Relaxed structures: P-4m2 Si3Ge(110) [diamond structure (100)] on P63/mmc MoSe2(0001)

3 cells of Si3Ge(110) on 10 of MoSe2(0001), with [001] along [1-100]; the film is strained by +4.3% and +0.9% in the plane and −2.2% along its normal. The learned potential PET-MAD placed the film on the substrate, for up to three pairs of terminations. DFT then relaxed up to 6 Å on each side of the interface, with the rest of the substrate held and the rest of the film rigid, and the same atoms of each slab alone.

The interface (Ge27H12Mo40Se80Si81), relaxed in r2SCAN+rVV10:
240
Lattice="0 5.733 0 -16.5498 0 0 0 0 64" pbc="T T F"
Se -14.89 0.955 7.085
Se -11.58 0.955 7.085
Se -8.27 0.955 7.085
Se -4.96 0.955 7.085
Se -1.65 0.955 7.085
Se -16.545 3.822 7.085
Se -13.235 3.822 7.085
Se -9.925 3.822 7.085
Se -6.615 3.822 7.085
Se -3.305 3.822 7.085
Mo -16.547 1.91 8.739
Mo -13.237 1.91 8.739
Mo -9.927 1.91 8.739
Mo -6.617 1.91 8.739
Mo -3.307 1.91 8.739
Mo -14.892 4.777 8.739
Mo -11.582 4.777 8.739
Mo -8.272 4.777 8.739
Mo -4.962 4.777 8.739
Mo -1.652 4.777 8.739
Se -14.892 0.954 10.388
Se -11.582 0.954 10.388
Se -8.273 0.954 10.388
Se -4.963 0.954 10.388
Se -1.653 0.954 10.388
Se -16.547 3.821 10.388
Se -13.237 3.821 10.388
Se -9.928 3.821 10.388
Se -6.617 3.821 10.388
Se -3.308 3.821 10.388
Se -13.24 1.911 13.673
Se -9.93 1.911 13.673
Se -6.62 1.911 13.673
Se -3.31 1.911 13.673
Se 0 1.911 13.673
Se -14.895 4.777 13.673
Se -11.585 4.777 13.673
Se -8.275 4.777 13.673
Se -4.965 4.777 13.673
Se -1.655 4.777 13.673
Mo -14.895 0.956 15.332
Mo -11.585 0.956 15.332
Mo -8.275 0.956 15.332
Mo -4.965 0.956 15.332
Mo -1.655 0.956 15.332
Mo -13.24 3.822 15.332
Mo -9.93 3.822 15.332
Mo -6.62 3.822 15.332
Mo -3.31 3.822 15.332
Mo 0 3.822 15.332
Se -13.24 1.911 16.992
Se -9.93 1.911 16.992
Se -6.62 1.911 16.992
Se -3.31 1.911 16.992
Se 0 1.911 16.992
Se -14.895 4.777 16.992
Se -11.585 4.777 16.992
Se -8.275 4.777 16.992
Se -4.965 4.777 16.992
Se -1.655 4.777 16.992
Se -14.895 0.956 20.236
Se -11.585 0.956 20.236
Se -8.275 0.956 20.236
Se -4.965 0.956 20.236
Se -1.655 0.956 20.236
Se -13.24 3.822 20.236
Se -9.93 3.822 20.236
Se -6.62 3.822 20.236
Se -3.31 3.822 20.236
Se 0 3.822 20.236
Mo -13.24 1.911 21.895
Mo -9.93 1.911 21.895
Mo -6.62 1.911 21.895
Mo -3.31 1.911 21.895
Mo 0 1.911 21.895
Mo -14.895 4.777 21.895
Mo -11.585 4.777 21.895
Mo -8.275 4.777 21.895
Mo -4.965 4.777 21.895
Mo -1.655 4.777 21.895
Se -14.895 0.956 23.555
Se -11.585 0.956 23.555
Se -8.275 0.956 23.555
Se -4.965 0.956 23.555
Se -1.655 0.956 23.555
Se -13.24 3.822 23.555
Se -9.93 3.822 23.555
Se -6.62 3.822 23.555
Se -3.31 3.822 23.555
Se 0 3.822 23.555
Se -13.299 1.885 26.786
Se -10.002 1.891 26.771
Se -6.679 1.925 26.763
Se -3.34 1.911 26.758
Se -0.04 1.888 26.801
Se -14.945 4.75 26.787
Se -11.659 4.755 26.782
Se -8.342 4.775 26.788
Se -4.994 4.779 26.755
Se -1.691 4.758 26.773
Mo -14.932 0.911 28.444
Mo -11.65 0.93 28.444
Mo -1.719 0.93 28.432
Mo -8.342 0.973 28.427
Mo -5.001 0.962 28.392
Mo -13.301 3.792 28.448
Mo -10.017 3.788 28.432
Mo -6.647 3.839 28.421
Mo -3.346 3.814 28.434
Mo -0.052 3.812 28.45
Se -6.638 1.937 30.039
Se -13.293 1.877 30.109
Se -10.003 1.885 30.107
Se -3.359 1.905 30.095
Se -0.079 1.882 30.101
Se -14.95 4.739 30.13
Se -8.351 4.748 30.05
Se -11.654 4.759 30.113
Se -4.991 4.803 30.084
Se -1.704 4.751 30.113
Si -1.156 2.377 32.307
Si -6.658 2.506 32.533
Si -8.489 4.089 32.484
Ge -12.275 1.176 33.036
Ge -2.215 0.335 33.141
Si -4.68 3.527 33.268
Ge -7.557 0.453 33.411
Si -15.935 3.24 33.501
Si -10.462 3.172 33.463
Si -14.092 2.121 34.495
Si -3.279 2.081 34.551
Si -11.537 5.017 34.569
Si -0.552 4.963 34.592
Si -5.985 4.901 34.704
Si -8.825 2.036 34.783
Ge -15.632 0.682 35.883
Si -1.916 3.5 35.949
Si -12.931 3.614 35.941
Ge -4.616 0.665 36.004
Si -7.39 3.497 36.031
Ge -10.198 0.592 36.097
Si -6.009 2.099 37.349
Si -0.495 2.114 37.28
Si -11.578 2.151 37.32
Si -3.257 4.913 37.331
Si -14.316 4.951 37.319
Si -8.77 4.896 37.379
Ge -12.921 0.652 38.678
Ge -7.404 0.652 38.678
Ge -1.887 0.652 38.678
Si -15.679 3.518 38.676
Si -10.162 3.518 38.676
Si -4.646 3.518 38.676
Si -14.302 2.111 40.014
Si -8.785 2.111 40.014
Si -3.268 2.111 40.014
Si -11.542 4.923 40.013
Si -6.026 4.923 40.013
Si -0.509 4.923 40.013
Ge -15.679 0.652 41.352
Ge -10.162 0.652 41.352
Ge -4.646 0.652 41.352
Si -12.921 3.518 41.35
Si -7.404 3.518 41.35
Si -1.887 3.518 41.35
Si -11.543 2.111 42.688
Si -6.027 2.111 42.688
Si -0.51 2.111 42.688
Si -14.3 4.923 42.687
Si -8.784 4.923 42.687
Si -3.267 4.923 42.687
Ge -12.921 0.652 44.026
Ge -7.404 0.652 44.026
Ge -1.887 0.652 44.026
Si -15.679 3.518 44.025
Si -10.162 3.518 44.025
Si -4.646 3.518 44.025
Si -14.302 2.111 45.362
Si -8.785 2.111 45.362
Si -3.268 2.111 45.362
Si -11.542 4.923 45.361
Si -6.026 4.923 45.361
Si -0.509 4.923 45.361
Ge -15.679 0.652 46.7
Ge -10.162 0.652 46.7
Ge -4.646 0.652 46.7
Si -12.921 3.518 46.699
Si -7.404 3.518 46.699
Si -1.887 3.518 46.699
Si -11.543 2.111 48.036
Si -6.027 2.111 48.036
Si -0.51 2.111 48.036
Si -14.3 4.923 48.035
Si -8.784 4.923 48.035
Si -3.267 4.923 48.035
Ge -12.921 0.652 49.374
Ge -7.404 0.652 49.374
Ge -1.887 0.652 49.374
Si -15.679 3.518 49.373
Si -10.162 3.518 49.373
Si -4.646 3.518 49.373
Si -14.306 2.115 50.706
Si -8.789 2.115 50.706
Si -3.273 2.115 50.706
Si -11.537 4.916 50.716
Si -6.021 4.916 50.716
Si -0.504 4.916 50.716
Si -12.921 3.503 52.042
Si -7.405 3.503 52.042
Si -1.888 3.503 52.042
Ge -15.672 0.656 52.057
Ge -10.155 0.656 52.057
Ge -4.638 0.656 52.057
Si -11.555 2.104 53.403
Si -6.038 2.104 53.403
Si -0.521 2.104 53.403
Si -14.277 4.921 53.38
Si -8.76 4.921 53.38
Si -3.244 4.921 53.38
Ge -12.848 0.567 54.73
Ge -7.331 0.567 54.73
Ge -1.814 0.567 54.73
Si -15.715 3.568 54.682
Si -10.198 3.568 54.682
Si -4.682 3.568 54.682
H -14.875 2.757 55.603
H -9.359 2.757 55.603
H -3.842 2.757 55.603
H -13.725 1.344 55.711
H -8.208 1.344 55.711
H -2.692 1.344 55.711
Si -11.495 4.91 56.062
Si -5.978 4.91 56.062
Si -0.462 4.91 56.062
H -12.382 4.075 56.92
H -6.865 4.075 56.92
H -1.349 4.075 56.92
H -16.141 5.73 56.949
H -10.624 5.73 56.949
H -5.107 5.73 56.949

The strained slab of P-4m2 Si3Ge(110) [diamond structure (100)] alone (Ge27H12Si81), relaxed in r2SCAN+rVV10:
120
Lattice="0 5.733 0 -16.5498 0 0 0 0 38.4" pbc="T T F"
Si -6.635 2.657 6.752
Si -8.365 4.232 7.072
Ge -13.233 0.447 7.484
Ge -1.573 0.966 7.46
Ge -7.486 0.631 7.726
Si -10.354 3.369 7.729
Si -15.02 4.453 7.833
Si -16.346 2.694 7.869
Si -4.899 3.396 7.968
Si -3.168 2.147 9.025
Si -11.652 4.934 9.014
Si -14.322 2.008 9.133
Si -8.86 2.121 9.121
Si -0.511 5.11 9.115
Si -6.024 5.045 9.185
Ge -10.252 0.628 10.444
Si -12.938 3.518 10.438
Si -1.913 3.614 10.426
Ge -4.598 0.759 10.467
Si -7.432 3.54 10.473
Ge -15.698 0.688 10.621
Si -11.568 2.129 11.814
Si -6.033 2.166 11.82
Si -0.566 2.192 11.831
Si -14.291 4.918 11.84
Si -8.825 4.947 11.81
Si -3.285 4.979 11.819
Ge -12.944 0.688 13.172
Ge -7.428 0.688 13.172
Ge -1.911 0.688 13.172
Si -15.703 3.554 13.171
Si -10.186 3.554 13.171
Si -4.67 3.554 13.171
Si -14.325 2.147 14.508
Si -8.809 2.147 14.508
Si -3.292 2.147 14.508
Si -11.566 4.959 14.507
Si -6.049 4.959 14.507
Si -0.533 4.959 14.507
Ge -15.703 0.688 15.847
Ge -10.186 0.688 15.847
Ge -4.669 0.688 15.847
Si -12.944 3.554 15.845
Si -7.428 3.554 15.845
Si -1.911 3.554 15.845
Si -11.567 2.147 17.182
Si -6.051 2.147 17.182
Si -0.534 2.147 17.182
Si -14.324 4.959 17.181
Si -8.808 4.959 17.181
Si -3.291 4.959 17.181
Ge -12.944 0.688 18.521
Ge -7.428 0.688 18.521
Ge -1.911 0.688 18.521
Si -15.703 3.554 18.519
Si -10.186 3.554 18.519
Si -4.67 3.554 18.519
Si -14.325 2.147 19.856
Si -8.809 2.147 19.856
Si -3.292 2.147 19.856
Si -11.566 4.959 19.855
Si -6.049 4.959 19.855
Si -0.533 4.959 19.855
Ge -15.703 0.688 21.195
Ge -10.186 0.688 21.195
Ge -4.669 0.688 21.195
Si -12.944 3.554 21.193
Si -7.428 3.554 21.193
Si -1.911 3.554 21.193
Si -11.567 2.147 22.53
Si -6.051 2.147 22.53
Si -0.534 2.147 22.53
Si -14.324 4.959 22.529
Si -8.808 4.959 22.529
Si -3.291 4.959 22.529
Ge -12.944 0.688 23.869
Ge -7.428 0.688 23.869
Ge -1.911 0.688 23.869
Si -15.703 3.554 23.867
Si -10.186 3.554 23.867
Si -4.67 3.554 23.867
Si -14.33 2.151 25.2
Si -8.813 2.151 25.2
Si -3.296 2.151 25.2
Si -11.561 4.952 25.21
Si -6.044 4.952 25.21
Si -0.528 4.952 25.21
Si -12.945 3.539 26.536
Si -7.429 3.539 26.536
Si -1.912 3.539 26.536
Ge -15.695 0.692 26.552
Ge -10.179 0.692 26.552
Ge -4.662 0.692 26.552
Si -11.578 2.141 27.898
Si -6.062 2.141 27.898
Si -0.545 2.141 27.898
Si -14.301 4.957 27.874
Si -8.784 4.957 27.874
Si -3.268 4.957 27.874
Ge -12.871 0.603 29.224
Ge -7.355 0.603 29.224
Ge -1.838 0.603 29.224
Si -15.739 3.604 29.176
Si -10.222 3.604 29.176
Si -4.706 3.604 29.176
H -14.899 2.793 30.098
H -9.383 2.793 30.098
H -3.866 2.793 30.098
H -13.749 1.38 30.205
H -8.232 1.38 30.205
H -2.715 1.38 30.205
Si -11.519 4.946 30.556
Si -6.002 4.946 30.556
Si -0.485 4.946 30.556
H -16.165 0.033 31.443
H -10.648 0.033 31.443
H -5.131 0.033 31.443
H -12.406 4.111 31.415
H -6.889 4.111 31.415
H -1.373 4.111 31.415
